Relaxed surfaces of MoNb4C5 (R-3m)

Miller indices refer to the conventional cell with roughly a = 3.1 Å, c = 38.6 Å. A slab's termination, or an adsorbate's site, needn't be the most stable one. Unless it was free, the lattice is the bulk crystal's, which may come from another functional.

A (1 0 -1 10) slab (25 C, 5 Mo and 20 Nb atoms), relaxed in r2SCAN with the first 10 atoms held:
50
Lattice="3.1514 0 0 0 15.7552 0 0 0 23.7466" pbc="T T F"
C 0 12.642 11.847
Nb 1.576 1.548 11.893
C 0 3.123 11.893
Nb 1.576 4.714 11.882
C 0 6.302 11.873
Nb 1.576 7.889 11.865
C 0 9.48 11.854
Nb 1.576 11.056 11.854
Mo 1.576 14.179 11.873
C 0 15.717 11.9
C 0 9.516 7.338
C 0 3.144 7.35
C 0 6.325 7.355
C 0 12.556 7.361
C 0 15.714 7.41
Nb 1.576 1.552 7.543
Nb 1.576 4.726 7.521
Nb 1.576 7.953 7.512
Mo 1.576 11.06 7.638
Nb 1.576 14.1 7.571
C 1.576 1.547 9.647
Nb 0 3.131 9.647
C 1.576 4.729 9.615
Nb 0 6.332 9.636
C 1.576 7.899 9.62
Nb 0 9.439 9.647
C 1.576 11.068 9.633
C 1.576 14.155 9.649
Mo 0 12.613 9.675
Nb 0 15.75 9.686
C 1.576 1.536 14.114
Nb 0 3.165 14.099
C 1.576 4.704 14.127
Nb 0 6.272 14.111
C 1.576 7.875 14.132
Nb 0 9.472 14.1
C 1.576 11.056 14.099
Nb 0 12.609 14.06
C 1.576 14.204 14.098
Mo 0 15.746 14.071
Mo 1.576 1.544 16.108
Nb 1.576 4.65 16.235
Nb 1.576 7.878 16.225
Nb 1.576 11.051 16.203
Nb 1.576 14.258 16.176
C 0 12.644 16.336
C 0 0.047 16.385
C 0 3.087 16.408
C 0 6.279 16.392
C 0 9.46 16.397

A (10-17) slab (50 C, 10 Mo and 40 Nb atoms), relaxed in r2SCAN with the first 38 atoms held:
100
Lattice="6.3028 0 0 -1.5757 14.3534 0 0 0 27.0094" pbc="T T F"
C 1.576 6.082 11.268
C 4.727 6.082 11.268
Nb 0 7.638 11.513
Nb 3.151 7.638 11.513
C 1.576 9.206 11.751
C 4.727 9.206 11.751
Mo 0 10.721 12.017
Mo 3.151 10.721 12.017
C 1.576 12.236 12.282
C 4.727 12.236 12.282
Nb 0 13.803 12.521
Nb 3.151 13.803 12.521
C 0 1.006 12.765
C 3.151 1.006 12.765
Nb 1.576 2.58 13.001
Nb 4.727 2.58 13.001
C 0 4.15 13.24
C 3.151 4.15 13.24
Nb 1.576 5.719 13.478
Nb 4.727 5.719 13.478
C 0 7.293 13.714
C 3.151 7.293 13.714
Nb 1.576 8.849 13.958
Nb 4.727 8.849 13.958
C 0 10.417 14.197
C 3.151 10.417 14.197
Mo 1.576 11.932 14.462
Mo 4.727 11.932 14.462
C 0 13.447 14.728
C 3.151 13.447 14.728
Nb 0 0.661 14.967
Nb 3.151 0.661 14.967
C 1.576 2.217 15.211
C 4.727 2.217 15.211
Nb 0 3.791 15.447
Nb 3.151 3.791 15.447
C 1.576 5.36 15.685
C 4.727 5.36 15.685
C 1.579 10.064 7.465
Nb 0.068 11.5 7.825
Nb 3.081 11.521 7.796
C 4.73 12.966 7.783
C 1.576 12.973 7.851
Nb 1.553 0.175 8.258
Nb 4.743 0.177 8.254
C -0.002 1.742 8.291
C 3.147 1.726 8.295
Nb 1.575 3.261 8.714
Nb 4.725 3.252 8.714
C 0.002 4.849 8.784
C 3.155 4.828 8.786
Nb 1.573 6.389 9.183
Nb 4.715 6.367 9.192
C 3.156 7.908 9.182
C -0.006 7.986 9.255
Mo 1.687 9.361 9.275
Mo 4.65 9.314 9.722
C -0.005 11.01 9.79
C 3.15 11.004 9.777
Nb 1.577 12.591 10.163
Nb 4.703 12.572 10.152
C -0.004 14.156 10.302
C 3.152 14.165 10.301
Nb 0 1.367 10.591
Nb 3.16 1.372 10.587
C 1.575 2.936 10.777
C 4.725 2.94 10.778
Nb -0.012 4.489 11.054
Nb 3.155 4.497 11.052
Nb 0.005 6.931 15.895
Nb 3.149 6.929 15.899
C 1.579 8.474 16.183
C 4.728 8.495 16.166
Nb 0.018 10.02 16.323
Nb 3.141 10.019 16.331
C 1.581 11.546 16.658
C 4.734 11.614 16.66
Mo 3.019 13.132 16.843
Mo 0.156 13.155 16.832
C 0.013 0.274 17.155
C 3.148 0.397 17.187
Nb 1.576 2.051 17.313
Nb 4.709 2.001 17.549
C 0.003 3.484 17.733
C 3.144 3.491 17.738
Nb 1.577 5.083 17.765
Nb 4.728 5.057 17.768
C 0.002 6.584 18.186
C 3.154 6.587 18.187
Nb 1.582 8.149 18.241
Nb 4.731 8.143 18.232
C 0.003 9.679 18.638
C 3.159 9.679 18.626
Nb 1.571 11.212 18.699
Nb 4.759 11.23 18.67
Mo 4.6 14.116 19.04
C 3.163 12.689 19.102
Mo 1.724 14.128 19.075
C 0.016 12.815 19.209
C 4.772 1.093 19.529
